Relaxed structures from a DFT study of the fcc Rh(111) / 4 atomic planes of CsCl-type NiAl(110) / fcc Rh(111) junction

They can include metastable forms and reference structures, such as a clean host or a free molecule. Learned potentials proposed many of the starting structures, and made any amorphous part.

The stack (Al28Ni28Rh130), relaxed in r2SCAN under constraints:
186
Lattice="7.0786 0 0 2.4724 11.4819 0 0 0 41" pbc="T T F"
Rh 3.056 0.59 6.5
Rh 0.523 1.474 6.5
Rh 5.07 2.357 6.5
Rh 2.537 3.24 6.5
Rh 7.084 4.123 6.5
Rh 4.551 5.007 6.5
Rh 2.019 5.89 6.5
Rh 6.565 6.773 6.5
Rh 4.033 7.656 6.5
Rh 8.579 8.539 6.5
Rh 6.047 9.423 6.5
Rh 3.514 10.306 6.5
Rh 8.06 11.189 6.5
Rh 1.535 0.296 8.695
Rh 6.082 1.179 8.695
Rh 3.549 2.062 8.695
Rh 1.017 2.945 8.695
Rh 5.563 3.829 8.695
Rh 3.031 4.712 8.695
Rh 7.577 5.595 8.695
Rh 5.045 6.478 8.695
Rh 2.512 7.361 8.695
Rh 7.059 8.245 8.695
Rh 4.526 9.128 8.695
Rh 9.072 10.011 8.695
Rh 6.54 10.894 8.695
Rh 4.569 0.872 10.854
Rh 2.034 1.763 10.852
Rh 6.577 2.645 10.85
Rh 4.04 3.538 10.857
Rh 1.503 4.42 10.859
Rh 6.049 5.311 10.869
Rh 3.514 6.191 10.867
Rh 8.064 7.076 10.878
Rh 5.532 7.954 10.874
Rh 3.005 8.833 10.878
Rh 7.553 9.712 10.873
Rh 5.025 10.59 10.868
Rh 2.495 11.474 10.861
Rh 3.046 0.575 13.032
Rh 0.527 1.464 13.044
Rh 5.05 2.341 13.013
Rh 2.523 3.238 13.044
Rh 7.048 4.117 13.023
Rh 1.986 5.892 13.05
Rh 4.52 5.013 13.067
Rh 6.538 6.777 13.099
Rh 4.015 7.657 13.081
Rh 8.563 8.535 13.112
Rh 6.043 9.415 13.092
Rh 3.507 10.294 13.082
Rh 8.066 11.178 13.07
Rh 6.118 1.226 15.228
Rh 3.557 2.051 15.212
Rh 1.016 2.975 15.213
Rh 5.519 3.801 15.213
Rh 1.573 0.303 15.259
Rh 2.992 4.716 15.253
Rh 7.525 5.557 15.272
Rh 5.008 6.466 15.294
Rh 2.478 7.344 15.35
Rh 7.044 8.241 15.318
Rh 9.09 10.021 15.301
Rh 6.565 10.945 15.293
Rh 4.519 9.149 15.367
Al 5.7 0.003 17.313
Al 1 1.668 17.298
Al 3.45 3.36 17.305
Al 5.847 5.04 17.314
Ni 3.331 0.823 17.43
Ni 5.772 2.521 17.418
Ni 1.137 4.223 17.419
Al 8.173 6.674 17.374
Al 3.458 8.27 17.43
Al 5.84 9.866 17.386
Ni 3.473 5.878 17.457
Ni 5.797 7.49 17.516
Ni 8.193 9.063 17.533
Ni 3.466 10.658 17.478
Ni 6.899 0.885 19.342
Al 4.563 1.693 19.35
Ni 2.228 2.522 19.31
Al 6.978 3.348 19.345
Ni 4.642 4.159 19.332
Al 2.181 0.052 19.409
Al 2.287 4.993 19.396
Ni 7.007 5.796 19.402
Ni 7.015 10.731 19.416
Al 4.642 6.625 19.458
Ni 2.281 7.439 19.472
Al 7.006 8.262 19.487
Ni 4.655 9.086 19.477
Al 2.297 9.901 19.47
Al 5.771 0.066 21.409
Ni 3.407 0.873 21.395
Al 1.047 1.699 21.357
Ni 5.77 2.516 21.353
Al 3.417 3.339 21.352
Ni 1.064 4.165 21.381
Al 5.779 4.974 21.393
Ni 3.416 5.807 21.458
Al 8.144 6.609 21.458
Ni 5.797 7.441 21.515
Al 3.47 8.259 21.5
Ni 8.219 9.078 21.523
Al 5.878 9.912 21.469
Ni 3.531 10.716 21.477
Ni 2.215 2.536 23.298
Ni 4.607 4.109 23.328
Ni 6.935 0.945 23.352
Al 4.573 1.728 23.428
Al 6.958 3.323 23.414
Ni 6.936 5.728 23.384
Ni 2.237 7.397 23.416
Ni 4.711 9.112 23.42
Ni 7.097 10.789 23.404
Al 2.243 0.12 23.5
Al 2.238 4.924 23.488
Al 4.579 6.566 23.537
Al 7.002 8.245 23.532
Al 2.364 9.937 23.532
Rh 3.784 0.69 25.53
Rh 1.267 1.597 25.527
Rh 5.819 2.49 25.463
Rh 3.309 3.376 25.521
Rh 7.863 4.295 25.499
Rh 5.354 5.153 25.553
Rh 2.827 6.076 25.577
Rh 7.369 6.906 25.598
Rh 4.828 7.831 25.624
Rh 2.253 8.655 25.634
Rh 6.796 9.575 25.607
Rh 4.232 10.405 25.599
Rh 8.792 11.317 25.563
Rh 2.794 1.903 27.726
Rh 7.351 2.783 27.746
Rh 4.819 3.66 27.733
Rh 0.771 0.142 27.754
Rh 5.322 1.023 27.771
Rh 2.299 4.542 27.751
Rh 6.837 5.421 27.777
Rh 4.318 6.308 27.78
Rh 1.766 7.185 27.818
Rh 6.323 8.078 27.795
Rh 3.765 8.956 27.82
Rh 8.314 9.855 27.783
Rh 5.77 10.733 27.802
Rh 2.299 0.441 29.962
Rh 6.845 1.32 29.965
Rh 4.317 2.201 29.956
Rh 1.786 3.08 29.961
Rh 6.338 3.957 29.961
Rh 3.808 4.839 29.968
Rh 1.278 5.717 29.975
Rh 5.825 6.604 29.98
Rh 3.291 7.486 29.985
Rh 7.833 8.378 29.983
Rh 5.296 9.26 29.982
Rh 2.76 10.153 29.973
Rh 7.303 11.035 29.973
Rh 3.828 0.724 32.141
Rh 1.296 1.608 32.141
Rh 5.842 2.491 32.141
Rh 3.309 3.374 32.141
Rh 7.856 4.257 32.141
Rh 5.323 5.14 32.141
Rh 2.791 6.024 32.141
Rh 7.337 6.907 32.141
Rh 4.805 7.79 32.141
Rh 2.273 8.673 32.141
Rh 6.819 9.557 32.141
Rh 4.286 10.44 32.141
Rh 8.833 11.323 32.141
Rh 0.802 0.136 34.335
Rh 5.348 1.019 34.335
Rh 2.816 1.902 34.335
Rh 7.362 2.786 34.335
Rh 4.83 3.669 34.335
Rh 2.298 4.552 34.335
Rh 6.844 5.435 34.335
Rh 4.311 6.318 34.335
Rh 1.779 7.202 34.335
Rh 6.325 8.085 34.335
Rh 3.793 8.968 34.335
Rh 8.339 9.851 34.335
Rh 5.807 10.735 34.335

The stack (Al28Ni28Rh130), relaxed in r2SCAN under constraints:
186
Lattice="7.0786 0 0 2.4724 11.4819 0 0 0 41" pbc="T T F"
Rh 3.056 0.59 6.5
Rh 0.523 1.474 6.5
Rh 5.07 2.357 6.5
Rh 2.537 3.24 6.5
Rh 7.084 4.123 6.5
Rh 4.551 5.007 6.5
Rh 2.019 5.89 6.5
Rh 6.565 6.773 6.5
Rh 4.033 7.656 6.5
Rh 8.579 8.539 6.5
Rh 6.047 9.423 6.5
Rh 3.514 10.306 6.5
Rh 8.06 11.189 6.5
Rh 1.535 0.296 8.695
Rh 6.082 1.179 8.695
Rh 3.549 2.062 8.695
Rh 1.017 2.945 8.695
Rh 5.563 3.829 8.695
Rh 3.031 4.712 8.695
Rh 7.577 5.595 8.695
Rh 5.045 6.478 8.695
Rh 2.512 7.361 8.695
Rh 7.059 8.245 8.695
Rh 4.526 9.128 8.695
Rh 9.072 10.011 8.695
Rh 6.54 10.894 8.695
Rh 4.567 0.881 10.852
Rh 2.03 1.763 10.851
Rh 6.572 2.656 10.858
Rh 4.035 3.538 10.86
Rh 1.502 4.429 10.87
Rh 6.047 5.309 10.868
Rh 3.518 6.192 10.879
Rh 8.065 7.071 10.875
Rh 5.538 7.949 10.878
Rh 3.008 8.829 10.872
Rh 7.558 9.707 10.867
Rh 5.028 10.591 10.86
Rh 2.496 11.472 10.853
Rh 3.06 0.584 13.042
Rh 0.503 1.461 13.013
Rh 5.054 2.358 13.046
Rh 2.502 3.236 13.025
Rh 8.052 11.176 13.03
Rh 7.052 4.131 13.07
Rh 4.52 5.01 13.053
Rh 1.992 5.893 13.102
Rh 6.548 6.774 13.083
Rh 4.018 7.652 13.112
Rh 8.576 8.533 13.091
Rh 6.04 9.412 13.079
Rh 3.521 10.297 13.067
Rh 1.572 0.346 15.225
Rh 6.088 1.171 15.211
Rh 3.547 2.095 15.216
Rh 0.972 2.921 15.218
Rh 5.526 3.834 15.259
Rh 2.981 4.675 15.279
Rh 7.541 5.584 15.299
Rh 2.497 7.359 15.317
Rh 4.545 9.141 15.295
Rh 9.1 10.065 15.285
Rh 6.579 10.904 15.255
Rh 5.01 6.462 15.354
Rh 7.052 8.268 15.36
Al 3.556 0.786 17.299
Al 6.004 2.477 17.31
Al 1.313 4.156 17.324
Al 3.641 10.602 17.306
Ni 1.256 1.644 17.421
Ni 3.686 3.338 17.429
Al 3.636 5.783 17.383
Al 6.002 7.378 17.428
Al 8.385 8.977 17.373
Ni 8.358 11.421 17.424
Ni 6.012 4.988 17.472
Ni 8.337 6.6 17.522
Ni 3.66 8.172 17.52
Ni 6.011 9.77 17.463
Ni 2.371 0.003 19.333
Al 7.118 0.819 19.346
Ni 4.783 1.637 19.315
Ni 7.189 3.279 19.348
Al 2.45 2.471 19.359
Al 4.825 4.107 19.421
Ni 2.467 4.916 19.421
Al 4.834 9.016 19.447
Ni 2.475 9.853 19.396
Al 7.196 10.652 19.391
Al 7.183 5.741 19.474
Ni 4.821 6.551 19.476
Al 2.471 7.379 19.48
Ni 7.197 8.203 19.463
Ni 5.941 0.005 21.368
Al 3.587 0.826 21.354
Ni 1.236 1.654 21.365
Al 5.953 2.464 21.369
Ni 3.589 3.289 21.428
Al 1.232 4.097 21.425
Al 8.413 9.035 21.438
Ni 6.052 9.834 21.428
Al 3.694 10.67 21.382
Ni 5.95 4.926 21.496
Al 3.613 5.736 21.485
Ni 8.362 6.568 21.522
Al 6.024 7.388 21.485
Ni 3.688 8.201 21.497
Ni 2.402 0.022 23.309
Ni 4.799 1.597 23.322
Al 7.138 0.821 23.41
Ni 7.116 3.217 23.372
Ni 2.373 4.872 23.411
Ni 4.819 6.574 23.416
Ni 7.251 8.271 23.408
Ni 2.514 9.916 23.366
Al 2.417 2.415 23.464
Al 4.742 4.053 23.518
Al 7.143 5.736 23.526
Al 2.51 7.426 23.541
Al 4.884 9.086 23.524
Al 7.223 10.703 23.451
Rh 3.511 0.868 25.519
Rh 0.997 1.768 25.493
Rh 5.544 2.64 25.543
Rh 6.46 9.644 25.54
Rh 3.937 10.568 25.536
Rh 8.508 11.445 25.469
Rh 3.025 3.55 25.568
Rh 7.554 4.387 25.584
Rh 5.026 5.301 25.625
Rh 2.45 6.127 25.624
Rh 6.987 7.051 25.62
Rh 4.43 7.877 25.605
Rh 1.898 8.8 25.575
Rh 1.988 0.572 27.723
Rh 4.013 2.33 27.739
Rh 6.981 11.173 27.745
Rh 6.537 1.449 27.757
Rh 1.487 3.215 27.788
Rh 6.03 4.094 27.771
Rh 3.501 4.99 27.814
Rh 8.025 5.869 27.792
Rh 5.499 6.765 27.823
Rh 2.943 7.642 27.792
Rh 7.503 8.53 27.8
Rh 4.956 9.41 27.764
Rh 2.437 10.294 27.75
Rh 0.468 0.274 29.957
Rh 5.019 1.153 29.962
Rh 2.487 2.031 29.958
Rh 7.036 2.916 29.969
Rh 4.502 3.797 29.968
Rh 1.968 4.688 29.978
Rh 6.509 5.57 29.979
Rh 3.973 6.463 29.986
Rh 8.515 7.345 29.983
Rh 5.981 8.235 29.981
Rh 3.45 9.115 29.974
Rh 7.998 9.998 29.967
Rh 5.47 10.876 29.962
Rh 3.492 0.863 32.141
Rh 0.96 1.746 32.141
Rh 5.506 2.629 32.141
Rh 2.974 3.513 32.141
Rh 7.52 4.396 32.141
Rh 4.988 5.279 32.141
Rh 2.455 6.162 32.141
Rh 7.002 7.046 32.141
Rh 4.469 7.929 32.141
Rh 1.937 8.812 32.141
Rh 6.483 9.695 32.141
Rh 3.951 10.578 32.141
Rh 8.497 11.462 32.141
Rh 1.972 0.568 34.336
Rh 6.518 1.451 34.336
Rh 3.986 2.335 34.336
Rh 1.453 3.218 34.336
Rh 6 4.101 34.336
Rh 3.467 4.984 34.336
Rh 8.014 5.868 34.336
Rh 5.481 6.751 34.336
Rh 2.949 7.634 34.336
Rh 7.495 8.517 34.336
Rh 4.963 9.4 34.336
Rh 2.43 10.284 34.336
Rh 6.977 11.167 34.336

The stack (Al28Ni28Rh130), relaxed in r2SCAN under constraints:
186
Lattice="7.0786 0 0 2.4724 11.4819 0 0 0 41" pbc="T T F"
Rh 3.056 0.59 6.5
Rh 0.523 1.474 6.5
Rh 5.07 2.357 6.5
Rh 2.537 3.24 6.5
Rh 7.084 4.123 6.5
Rh 4.551 5.007 6.5
Rh 2.019 5.89 6.5
Rh 6.565 6.773 6.5
Rh 4.033 7.656 6.5
Rh 8.579 8.539 6.5
Rh 6.047 9.423 6.5
Rh 3.514 10.306 6.5
Rh 8.06 11.189 6.5
Rh 1.535 0.296 8.695
Rh 6.082 1.179 8.695
Rh 3.549 2.062 8.695
Rh 1.017 2.945 8.695
Rh 5.563 3.829 8.695
Rh 3.031 4.712 8.695
Rh 7.577 5.595 8.695
Rh 5.045 6.478 8.695
Rh 2.512 7.361 8.695
Rh 7.059 8.245 8.695
Rh 4.526 9.128 8.695
Rh 9.072 10.011 8.695
Rh 6.54 10.894 8.695
Rh 0.008 0.003 10.859
Rh 4.553 0.893 10.868
Rh 2.019 1.774 10.867
Rh 6.568 2.659 10.877
Rh 4.037 3.538 10.873
Rh 1.51 4.418 10.877
Rh 6.058 5.298 10.872
Rh 3.53 6.176 10.868
Rh 8.078 7.059 10.862
Rh 5.547 7.939 10.855
Rh 3.012 8.828 10.853
Rh 7.554 9.71 10.851
Rh 5.018 10.602 10.857
Rh 0.49 1.473 13.048
Rh 4.024 7.644 13.039
Rh 8.582 8.533 13.049
Rh 6.027 9.408 13.018
Rh 3.501 10.302 13.048
Rh 8.026 11.18 13.025
Rh 3.025 0.592 13.066
Rh 5.042 2.358 13.093
Rh 2.518 3.241 13.076
Rh 7.068 4.121 13.105
Rh 4.548 5.002 13.087
Rh 2.013 5.882 13.082
Rh 6.572 6.766 13.072
Rh 7.096 8.3 15.244
Rh 4.538 9.124 15.227
Rh 9.078 10.045 15.224
Rh 6.501 10.868 15.224
Rh 1.5 0.301 15.254
Rh 6.026 1.138 15.269
Rh 3.507 2.047 15.283
Rh 0.974 2.923 15.331
Rh 5.542 3.823 15.297
Rh 7.594 5.611 15.29
Rh 5.071 6.534 15.298
Rh 2.551 7.377 15.265
Rh 3.022 4.73 15.354
Al 4.304 0.633 17.326
Al 6.653 7.094 17.324
Al 1.945 8.751 17.317
Al 4.379 10.437 17.328
Al 6.635 2.268 17.359
Al 1.916 3.874 17.401
Al 4.306 5.481 17.375
Ni 9.135 11.294 17.449
Ni 1.926 1.474 17.453
Ni 4.252 3.1 17.472
Ni 6.652 4.669 17.487
Ni 1.948 6.263 17.465
Ni 4.297 7.913 17.452
Ni 6.709 9.599 17.458
Al 0.751 0.584 19.421
Ni 5.474 1.394 19.401
Al 3.11 2.22 19.425
Ni 0.743 3.036 19.43
Al 5.464 3.862 19.425
Ni 3.109 4.692 19.429
Al 7.829 5.511 19.421
Ni 5.474 6.34 19.406
Al 3.119 7.152 19.411
Ni 7.843 7.974 19.372
Al 5.504 8.789 19.405
Ni 3.166 9.609 19.353
Al 7.912 10.429 19.407
Ni 5.576 11.243 19.367
Al 4.289 0.586 21.431
Al 6.651 2.222 21.426
Ni 4.286 3.037 21.42
Al 1.928 3.865 21.415
Ni 6.647 4.688 21.405
Al 4.293 5.514 21.41
Ni 1.938 6.342 21.415
Al 6.657 7.154 21.411
Ni 4.302 7.98 21.45
Al 1.96 8.789 21.42
Al 4.366 10.43 21.435
Ni 1.937 1.399 21.454
Ni 6.695 9.61 21.479
Ni 9.109 11.245 21.481
Ni 3.101 4.694 23.347
Ni 5.477 1.474 23.396
Ni 0.719 3.113 23.376
Al 5.45 3.887 23.446
Al 7.841 5.494 23.446
Ni 5.493 6.273 23.36
Ni 7.837 7.911 23.374
Ni 3.148 9.587 23.378
Ni 5.587 11.286 23.39
Al 0.765 0.629 23.517
Al 3.105 2.279 23.495
Al 3.121 7.101 23.499
Al 5.476 8.746 23.52
Al 7.9 10.426 23.51
Rh 4.596 2.886 25.526
Rh 2.082 3.791 25.543
Rh 6.638 4.692 25.48
Rh 4.132 5.577 25.541
Rh 1.61 6.498 25.519
Rh 5.132 0.278 25.595
Rh 2.572 1.11 25.585
Rh 7.131 2.021 25.563
Rh 6.174 7.351 25.562
Rh 3.643 8.274 25.58
Rh 8.174 9.099 25.6
Rh 5.634 10.021 25.614
Rh 3.058 10.843 25.619
Rh 3.612 4.094 27.733
Rh 5.636 5.854 27.745
Rh 6.653 0.562 27.778
Rh 4.113 1.442 27.797
Rh 1.587 2.33 27.752
Rh 6.14 3.213 27.769
Rh 1.091 4.975 27.751
Rh 3.116 6.737 27.759
Rh 7.651 7.615 27.787
Rh 5.13 8.503 27.783
Rh 2.577 9.378 27.817
Rh 7.131 10.271 27.792
Rh 4.575 11.148 27.816
Rh 1.101 0.862 29.972
Rh 5.644 1.744 29.972
Rh 3.114 2.631 29.962
Rh 7.66 3.51 29.965
Rh 5.133 4.392 29.959
Rh 2.603 5.271 29.964
Rh 7.154 6.149 29.966
Rh 4.623 7.031 29.972
Rh 2.093 7.91 29.979
Rh 6.638 8.797 29.982
Rh 4.103 9.679 29.986
Rh 8.645 10.57 29.982
Rh 6.108 11.453 29.981
Rh 5.16 0.267 32.142
Rh 2.628 1.15 32.142
Rh 7.174 2.033 32.142
Rh 4.642 2.916 32.142
Rh 2.11 3.8 32.142
Rh 6.656 4.683 32.142
Rh 4.123 5.566 32.142
Rh 1.591 6.449 32.142
Rh 6.137 7.332 32.142
Rh 3.605 8.216 32.142
Rh 8.151 9.099 32.142
Rh 5.619 9.982 32.142
Rh 3.087 10.865 32.142
Rh 6.681 0.561 34.337
Rh 4.148 1.445 34.337
Rh 1.616 2.328 34.337
Rh 6.162 3.211 34.337
Rh 3.63 4.094 34.337
Rh 1.098 4.977 34.337
Rh 5.644 5.861 34.337
Rh 3.112 6.744 34.337
Rh 7.658 7.627 34.337
Rh 5.125 8.51 34.337
Rh 2.593 9.394 34.337
Rh 7.139 10.277 34.337
Rh 4.607 11.16 34.337

One of the parted halves (Al28Ni28Rh65), relaxed in r2SCAN with the first 26 atoms held:
121
Lattice="7.0786 0 0 2.4724 11.4819 0 0 0 41" pbc="T T F"
Rh 3.056 0.59 6.5
Rh 0.523 1.474 6.5
Rh 5.07 2.357 6.5
Rh 2.537 3.24 6.5
Rh 7.084 4.123 6.5
Rh 4.551 5.007 6.5
Rh 2.019 5.89 6.5
Rh 6.565 6.773 6.5
Rh 4.033 7.656 6.5
Rh 8.579 8.539 6.5
Rh 6.047 9.423 6.5
Rh 3.514 10.306 6.5
Rh 8.06 11.189 6.5
Rh 1.535 0.296 8.695
Rh 6.082 1.179 8.695
Rh 3.549 2.062 8.695
Rh 1.017 2.945 8.695
Rh 5.563 3.829 8.695
Rh 3.031 4.712 8.695
Rh 7.577 5.595 8.695
Rh 5.045 6.478 8.695
Rh 2.512 7.361 8.695
Rh 7.059 8.245 8.695
Rh 4.526 9.128 8.695
Rh 9.072 10.011 8.695
Rh 6.54 10.894 8.695
Rh 4.569 0.873 10.853
Rh 2.034 1.763 10.853
Rh 6.576 2.645 10.851
Rh 4.04 3.538 10.858
Rh 1.503 4.421 10.859
Rh 6.048 5.311 10.869
Rh 3.514 6.191 10.868
Rh 8.063 7.075 10.878
Rh 5.532 7.954 10.875
Rh 3.005 8.832 10.877
Rh 7.554 9.712 10.873
Rh 5.025 10.59 10.866
Rh 2.495 11.474 10.862
Rh 3.046 0.576 13.031
Rh 0.527 1.466 13.046
Rh 5.049 2.342 13.014
Rh 2.522 3.238 13.048
Rh 7.048 4.116 13.024
Rh 1.988 5.891 13.05
Rh 4.521 5.011 13.07
Rh 6.54 6.775 13.1
Rh 4.017 7.657 13.08
Rh 8.565 8.535 13.11
Rh 6.045 9.416 13.09
Rh 3.508 10.295 13.079
Rh 8.067 11.18 13.07
Rh 6.117 1.229 15.233
Rh 3.555 2.052 15.216
Rh 1.015 2.975 15.219
Rh 5.519 3.799 15.221
Rh 1.573 0.305 15.26
Rh 2.993 4.715 15.257
Rh 7.525 5.555 15.274
Rh 5.007 6.465 15.293
Rh 2.478 7.344 15.343
Rh 7.044 8.242 15.312
Rh 9.092 10.024 15.298
Rh 6.566 10.95 15.289
Rh 4.521 9.152 15.356
Al 5.716 0.003 17.314
Al 1.019 1.667 17.306
Al 3.462 3.359 17.312
Al 5.852 5.037 17.319
Ni 3.356 0.825 17.443
Ni 5.789 2.521 17.436
Ni 1.139 4.217 17.432
Al 8.18 6.666 17.369
Al 3.468 8.266 17.415
Al 5.852 9.866 17.374
Ni 3.475 5.875 17.459
Ni 5.804 7.488 17.505
Ni 8.205 9.056 17.518
Ni 3.484 10.655 17.476
Ni 2.243 2.52 19.334
Al 2.192 0.057 19.405
Ni 6.915 0.883 19.359
Al 4.58 1.697 19.364
Al 6.989 3.345 19.362
Ni 4.652 4.159 19.355
Al 2.296 4.985 19.398
Ni 7.018 5.793 19.412
Al 4.656 6.622 19.438
Al 2.299 9.902 19.443
Ni 7.019 10.732 19.418
Ni 2.291 7.434 19.463
Al 7.014 8.261 19.454
Ni 4.66 9.088 19.465
Al 5.755 0.065 21.423
Ni 3.407 0.883 21.38
Al 1.054 1.701 21.391
Ni 5.785 2.521 21.363
Al 3.435 3.339 21.388
Ni 1.082 4.157 21.378
Al 5.809 4.977 21.42
Ni 3.453 5.801 21.408
Ni 5.827 7.443 21.433
Ni 8.205 9.08 21.436
Ni 3.503 10.721 21.413
Al 8.179 6.615 21.458
Al 3.477 8.261 21.473
Al 5.855 9.908 21.459
Ni 6.958 0.885 23.312
Ni 2.244 2.522 23.296
Ni 4.608 4.157 23.31
Ni 6.979 5.795 23.345
Ni 7.056 10.728 23.346
Ni 2.283 7.438 23.37
Ni 4.671 9.084 23.369
Al 2.228 0.071 23.519
Al 4.599 1.706 23.499
Al 6.966 3.336 23.498
Al 2.258 4.971 23.517
Al 4.635 6.613 23.538
Al 7.017 8.261 23.548
Al 2.321 9.91 23.54

One of the parted halves (Rh65), relaxed in r2SCAN with the first 26 atoms held:
65
Lattice="7.0786 0 0 2.4724 11.4819 0 0 0 41" pbc="T T F"
Rh 3.828 0.724 32.141
Rh 1.296 1.608 32.141
Rh 5.842 2.491 32.141
Rh 3.309 3.374 32.141
Rh 7.856 4.257 32.141
Rh 5.323 5.14 32.141
Rh 2.791 6.024 32.141
Rh 7.337 6.907 32.141
Rh 4.805 7.79 32.141
Rh 2.273 8.673 32.141
Rh 6.819 9.557 32.141
Rh 4.286 10.44 32.141
Rh 8.833 11.323 32.141
Rh 0.802 0.136 34.335
Rh 5.348 1.019 34.335
Rh 2.816 1.902 34.335
Rh 7.362 2.786 34.335
Rh 4.83 3.669 34.335
Rh 2.298 4.552 34.335
Rh 6.844 5.435 34.335
Rh 4.311 6.318 34.335
Rh 1.779 7.202 34.335
Rh 6.325 8.085 34.335
Rh 3.793 8.968 34.335
Rh 8.339 9.851 34.335
Rh 5.807 10.735 34.335
Rh 3.813 0.719 25.611
Rh 1.28 1.602 25.612
Rh 5.827 2.487 25.612
Rh 3.294 3.37 25.613
Rh 7.84 4.253 25.611
Rh 5.308 5.136 25.611
Rh 2.776 6.019 25.613
Rh 7.322 6.902 25.612
Rh 4.791 7.785 25.613
Rh 2.258 8.669 25.613
Rh 6.804 9.552 25.612
Rh 4.272 10.437 25.612
Rh 8.817 11.318 25.611
Rh 0.788 0.133 27.764
Rh 5.333 1.017 27.764
Rh 2.801 1.901 27.765
Rh 7.348 2.784 27.765
Rh 4.815 3.667 27.766
Rh 2.283 4.55 27.765
Rh 6.829 5.433 27.765
Rh 4.296 6.317 27.764
Rh 1.765 7.2 27.765
Rh 6.312 8.084 27.765
Rh 3.78 8.966 27.765
Rh 8.326 9.849 27.767
Rh 5.793 10.732 27.766
Rh 2.307 0.429 29.956
Rh 6.853 1.313 29.955
Rh 4.321 2.196 29.956
Rh 1.788 3.079 29.955
Rh 6.335 3.962 29.956
Rh 3.803 4.845 29.956
Rh 1.27 5.729 29.955
Rh 5.817 6.612 29.956
Rh 3.285 7.495 29.956
Rh 7.831 8.378 29.955
Rh 5.299 9.262 29.956
Rh 2.766 10.145 29.956
Rh 7.313 11.028 29.956
